Relaxed crystal structures

BaAg2Se2 (Pnma), relaxed in r2SCAN+rVV10:
{"group": "Pnma", "cell": {"a": 10.392, "b": 4.365, "c": 11.224}, "sites": [["Ba", "4c", 0.254, 0.25, 0.3071], ["Ag", "4c", 0.0583, 0.25, 0.586], ["Ag", "4c", 0.0646, 0.25, 0.0493], ["Se", "4c", 0.3168, 0.25, 0.0183], ["Se", "4c", 0.4809, 0.25, 0.6882]]}

BaCdSe2 (P3m1), relaxed in r2SCAN+rVV10:
{"group": "P3m1", "cell": {"a": 4.515, "c": 7.432}, "sites": [["Ba", "1a", 0, 0, 0], ["Cd", "1b", "1/3", "2/3", 0.5622], ["Se", "1b", "1/3", "2/3", 0.2223], ["Se", "1c", "2/3", "1/3", 0.7045]]}

BaPbSe2 (R-3m), relaxed in r2SCAN+rVV10:
{"group": "R-3m", "cell": {"a": 4.517, "c": 22.047}, "sites": [["Ba", "3a", 0, 0, 0], ["Pb", "3b", 0, 0, 0.5], ["Se", "6c", 0, 0, 0.2454]]}

BaAgAuSe2 (I-4m2), relaxed in r2SCAN+rVV10:
{"group": "I-4m2", "cell": {"a": 4.164, "c": 14.01}, "sites": [["Ba", "2a", 0, 0, 0], ["Ag", "2c", 0, 0.5, 0.25], ["Au", "2d", 0, 0.5, 0.75], ["Se", "4e", 0, 0, 0.3803]]}

BaAg2Se2 (P63/mmc), relaxed in r2SCAN+rVV10:
{"group": "P6_3/mmc", "cell": {"a": 4.465, "c": 15.173}, "sites": [["Ba", "2b", 0, 0, 0.25], ["Ag", "4f", "1/3", "2/3", 0.9398], ["Se", "4f", "1/3", "2/3", 0.1203]]}
